Relaxed structures: C2/c Ba2ZnO3(001) on I41/amd BaCu2O2(101)

2 cells of Ba2ZnO3(001) on 2 of BaCu2O2(101), with [1-10] along [1-1-1]; the film is strained by +1.8% and −1.9% in the plane and +0.2% along its normal. The learned potential PET-MAD placed the film on the substrate, for up to three pairs of terminations. DFT then relaxed up to 6 Å on each side of the interface, with the rest of the substrate held and the rest of the film rigid, and the same atoms of each slab alone.

The interface (40 Ba, 32 Cu, 68 O and 12 Zn atoms), relaxed in r2SCAN+rVV10:
152
Lattice="2.8463 5.7651 0 -8.539 5.7651 0 0 0 51.2" pbc="T T F"
Ba -2.497 4.84 6.832
Ba -5.908 10.607 6.909
O -5.976 4.91 7.001
O -0.032 4.947 7.085
Cu -2.839 8.911 7.394
O -2.842 2.944 8.469
O -5.692 8.65 8.515
Cu -1.363 7.513 8.632
Cu -4.308 7.459 8.661
Cu -1.475 1.778 8.755
Cu -5.755 5.098 8.82
Cu -7.075 7.49 8.763
Cu 0.001 4.838 8.865
O -2.808 6.431 8.931
O -0.03 0.699 9
Ba -2.864 4.479 10.635
O -5.652 4.62 10.627
O 0.012 4.586 10.683
Ba -5.673 10.247 10.652
Cu -5.68 6.303 11.292
Cu 0.007 6.287 11.316
O -2.846 2.234 11.945
Ba 0 2.324 11.894
O -5.693 7.999 11.945
Ba -2.846 8.089 11.894
O 0 0.054 13.183
O -2.846 5.819 13.183
Cu -2.846 1.937 13.751
Cu -7.116 4.819 13.751
Cu -4.269 4.819 13.751
Cu -1.423 4.819 13.751
Cu 1.423 4.819 13.751
Cu -5.693 7.702 13.751
O 0 3.819 14.318
O -2.846 9.584 14.318
Ba 0 1.549 15.607
Ba -2.846 7.314 15.607
O -5.693 7.404 15.556
O 0 7.404 15.556
Cu -2.846 3.342 16.226
Cu -5.693 9.107 16.226
Ba -5.693 5.135 16.845
Ba 0 5.135 16.845
O -2.846 5.044 16.896
O -5.693 10.809 16.896
O 0 2.864 18.134
O -2.846 8.63 18.134
Cu -1.423 1.865 18.701
Cu -2.846 4.747 18.701
Cu -7.116 7.63 18.701
Cu -4.269 7.63 18.701
Cu -1.423 7.63 18.701
Cu -5.693 10.512 18.701
O -5.693 6.63 19.269
O 0 6.63 19.269
Ba -5.693 4.337 20.547
O -2.846 4.465 20.495
O -5.686 10.262 20.502
Ba 0.002 4.338 20.566
Cu -2.847 6.14 21.22
Cu -0.002 0.391 21.278
Ba -2.836 2.215 21.785
Ba -5.712 7.985 21.766
O -2.851 7.816 21.933
O -0.004 2.061 22.025
O -5.684 5.672 22.93
O 0.002 5.678 22.938
Cu -4.233 4.786 23.609
Cu -1.46 4.807 23.584
Cu 1.475 4.796 23.564
Cu -4.273 10.519 23.599
Cu -2.87 7.484 23.738
Cu -0.023 1.668 23.827
O -5.689 9.554 24.198
O -2.828 3.828 24.255
Ba -5.773 7.217 25.325
Ba 0.02 7.181 25.335
Cu -2.822 9.392 25.335
O -0.033 1.412 25.639
O -2.901 7.441 25.585
O -5.5 4.979 26.676
O 0.139 5.051 26.731
Ba -2.794 4.939 26.912
Ba -5.746 10.668 26.912
O -3.086 2.373 27.841
O -5.958 8.053 27.82
Ba -0.018 2.747 27.942
Ba -2.829 8.48 28.192
Zn -5.733 6.151 28.296
Zn -0.021 6.186 28.3
O -6.961 4.996 29.282
O -1.283 5.04 29.29
O -4.069 6.191 29.277
O 1.621 6.206 29.314
Zn -8.147 6.184 30.369
Zn -2.47 6.169 30.391
Ba -2.414 2.77 30.511
Ba -5.361 8.536 30.522
O 0.631 2.353 30.751
O -2.192 8.107 30.769
Ba -5.319 4.952 31.508
Ba 0.367 4.971 31.489
O -2.569 5.038 32.006
O -5.415 10.803 32.006
O -5.201 7.284 32.858
O 0.492 7.284 32.858
Ba 0.4 1.591 33.374
Ba -2.446 7.356 33.374
O -5.558 4.192 34.103
O 0.135 4.192 34.103
Ba -2.457 3.802 34.341
Ba -5.304 9.568 34.341
Zn -5.312 6.132 34.479
Zn 0.381 6.132 34.479
O -3.696 6.107 35.567
O 1.996 6.107 35.567
O -6.542 7.256 35.572
O -0.849 7.256 35.572
Zn -7.778 6.13 36.662
Zn -2.085 6.13 36.662
Ba -4.937 3.802 36.8
Ba 0.756 3.802 36.8
O -1.839 4.192 37.04
O -4.685 9.957 37.04
Ba -2.101 1.59 37.769
Ba -4.947 7.355 37.769
O 0.649 1.517 38.283
O -2.197 7.282 38.283
O -4.827 5.038 39.137
O 0.865 5.038 39.137
Ba -2.082 4.957 39.672
Ba -4.928 10.722 39.672
O -2.322 2.342 40.386
O -5.168 8.107 40.386
Ba 0.76 2.734 40.587
Ba -2.086 8.499 40.587
Zn -4.952 6.153 40.782
Zn 0.74 6.153 40.782
O -0.526 0.37 41.909
O -6.175 5.038 41.862
O -0.483 5.038 41.862
O -3.373 6.135 41.909
Ba -1.706 2.755 43.001
Zn -7.428 6.184 43.027
Zn -1.735 6.184 43.027
Ba -4.552 8.52 43.001
O -7.127 8.133 43.203
O -1.434 8.133 43.203
Ba -4.532 4.749 44.036
Ba 1.161 4.749 44.036
O -2.039 4.832 44.358
O -4.885 10.597 44.358

The strained slab of C2/c Ba2ZnO3(001) alone (24 Ba, 36 O and 12 Zn atoms), relaxed in r2SCAN+rVV10:
72
Lattice="2.8463 5.7651 0 -8.539 5.7651 0 0 0 30.72" pbc="T T F"
O -5.365 4.842 6.582
O 0.327 4.842 6.58
Ba -2.855 4.777 6.905
Ba -5.7 10.541 6.907
O -3.111 2.401 7.737
O -5.961 8.166 7.737
Ba 0.009 2.77 7.947
Zn -5.667 6.212 7.897
Zn 0.027 6.212 7.896
Ba -2.833 8.534 7.951
O -4.037 6.167 9.035
O 1.656 6.161 9.034
O -6.931 5.058 9.066
O -1.239 5.06 9.064
Zn -8.144 6.178 10.157
Zn -2.452 6.178 10.158
Ba -2.468 2.75 10.341
Ba -5.318 8.515 10.34
O 0.61 2.369 10.549
O -2.233 8.134 10.55
Ba -5.32 4.981 11.264
Ba 0.372 4.982 11.263
O -2.577 5.05 11.795
O -5.423 10.815 11.795
O -5.209 7.297 12.647
O 0.484 7.297 12.647
Ba 0.392 1.604 13.163
Ba -2.454 7.369 13.163
O -5.566 4.205 13.892
O 0.127 4.205 13.892
Ba -2.465 3.815 14.13
Ba -5.311 9.58 14.13
Zn -5.32 6.145 14.269
Zn 0.373 6.145 14.269
O -3.704 6.12 15.356
O 1.988 6.12 15.356
O -6.55 7.269 15.362
O -0.857 7.269 15.362
Zn -7.786 6.143 16.451
Zn -2.093 6.143 16.451
Ba -4.945 3.814 16.589
Ba 0.748 3.814 16.589
O -1.847 4.204 16.829
O -4.693 9.969 16.829
Ba -2.108 1.603 17.558
Ba -4.955 7.368 17.558
O 0.642 1.53 18.072
O -2.205 7.295 18.072
O -4.835 5.05 18.926
O 0.858 5.05 18.926
Ba -2.09 4.969 19.461
Ba -4.936 10.735 19.461
O -2.329 2.354 20.175
O -5.176 8.119 20.175
Ba 0.752 2.747 20.377
Ba -2.094 8.512 20.377
Zn -4.96 6.165 20.571
Zn 0.733 6.165 20.571
O -0.534 0.383 21.698
O -6.183 5.051 21.652
O -0.49 5.051 21.652
O -3.381 6.148 21.698
Ba -1.714 2.768 22.79
Zn -7.436 6.197 22.817
Zn -1.743 6.197 22.817
Ba -4.56 8.533 22.79
O -7.135 8.146 22.992
O -1.442 8.146 22.992
Ba -4.54 4.762 23.825
Ba 1.153 4.762 23.825
O -2.047 4.844 24.147
O -4.893 10.609 24.147
